Relaxed structures: Cr(110) on Ti-ended Ti2SC(0001) (211 MAX structure)

The metal film is strained to fit the substrate, and the learned potential PET-MAD placed it. DFT then relaxed the substrate's upper half and the film's two nearest planes, with the rest of the film rigid.

The substrate's slab alone (16 C, 16 S and 32 Ti atoms), relaxed in r2SCAN+rVV10:
64
Lattice="-4.7932 2.7673 0 -6.3909 -11.0693 0 0 0 28.8395" pbc="T T F"
S -9.587 -7.379 5.5
S -6.391 -7.38 5.5
S -7.989 -4.612 5.5
S -4.793 -4.612 5.5
S -6.391 -1.845 5.5
S -3.196 -1.845 5.5
S -4.793 0.923 5.5
S -1.598 0.923 5.5
Ti -6.392 -9.224 7.004
Ti -7.99 -6.457 7.004
Ti -4.794 -6.457 7.004
Ti -6.392 -3.69 7.004
Ti -3.196 -3.69 7.004
Ti -4.794 -0.922 7.004
Ti -1.599 -0.922 7.004
Ti -3.196 1.845 7.004
C -7.989 -8.302 8.258
C -4.794 -8.302 8.258
C -6.391 -5.534 8.258
C -3.196 -5.535 8.258
C -4.793 -2.767 8.258
C -1.598 -2.767 8.258
C -3.196 0 8.258
C 0 0 8.258
Ti -9.586 -7.379 9.351
Ti -6.391 -7.38 9.351
Ti -7.989 -4.612 9.351
Ti -4.793 -4.612 9.351
Ti -6.391 -1.845 9.351
Ti -3.195 -1.845 9.351
Ti -4.793 0.923 9.351
Ti -1.598 0.923 9.351
S -6.391 -9.224 11.041
S -7.989 -6.457 11.041
S -4.793 -6.457 11.041
S -6.391 -3.69 11.041
S -3.195 -3.69 11.041
S -4.793 -0.922 11.041
S -1.598 -0.922 11.041
S -3.195 1.845 11.041
Ti -9.586 -7.38 12.718
Ti -6.391 -7.38 12.718
Ti -7.989 -4.612 12.718
Ti -4.793 -4.612 12.718
Ti -6.391 -1.845 12.718
Ti -3.195 -1.845 12.718
Ti -4.793 0.922 12.718
Ti -1.598 0.922 12.718
C -7.989 -8.302 13.901
C -4.793 -8.302 13.901
C -6.391 -5.535 13.901
C -3.195 -5.535 13.901
C -4.793 -2.768 13.901
C -1.598 -2.768 13.901
C -3.195 0 13.901
C 0 0 13.901
Ti -6.391 -9.225 14.904
Ti -7.989 -6.457 14.904
Ti -4.794 -6.457 14.904
Ti -6.391 -3.69 14.904
Ti -3.196 -3.69 14.904
Ti -4.794 -0.923 14.904
Ti -1.598 -0.923 14.904
Ti -3.196 1.845 14.904

The strained film alone (48 Cr atoms), relaxed in r2SCAN+rVV10:
48
Lattice="-4.7932 2.7673 0 -6.3909 -11.0693 0 0 0 28.8395" pbc="T T F"
Cr -6.135 -10.076 17.085
Cr -8.531 -8.692 17.085
Cr -6.268 -7.539 17.085
Cr -4.005 -6.386 17.085
Cr -8.665 -6.155 17.085
Cr -6.401 -5.002 17.085
Cr -4.138 -3.849 17.085
Cr -1.874 -2.696 17.085
Cr -6.534 -2.466 17.085
Cr -4.271 -1.313 17.085
Cr -2.007 -0.159 17.085
Cr -4.404 1.224 17.085
Cr -7.333 -9.384 19.18
Cr -5.07 -8.231 19.18
Cr -9.73 -8 19.18
Cr -7.466 -6.847 19.18
Cr -5.203 -5.694 19.18
Cr -2.94 -4.541 19.18
Cr -7.6 -4.311 19.18
Cr -5.336 -3.158 19.18
Cr -3.073 -2.005 19.18
Cr -0.809 -0.852 19.18
Cr -5.469 -0.621 19.18
Cr -3.206 0.532 19.18
Cr -6.135 -10.076 21.275
Cr -8.532 -8.692 21.275
Cr -6.268 -7.539 21.275
Cr -4.005 -6.386 21.275
Cr -8.665 -6.156 21.275
Cr -6.401 -5.002 21.275
Cr -4.138 -3.849 21.275
Cr -1.874 -2.696 21.275
Cr -6.535 -2.466 21.275
Cr -4.271 -1.313 21.275
Cr -2.008 -0.16 21.275
Cr -4.404 1.224 21.275
Cr -7.333 -9.384 23.357
Cr -5.07 -8.231 23.357
Cr -9.73 -8.001 23.357
Cr -7.466 -6.847 23.357
Cr -5.203 -5.694 23.357
Cr -2.94 -4.541 23.357
Cr -7.6 -4.311 23.357
Cr -5.336 -3.158 23.357
Cr -3.073 -2.005 23.357
Cr -0.809 -0.852 23.357
Cr -5.469 -0.621 23.357
Cr -3.206 0.532 23.357
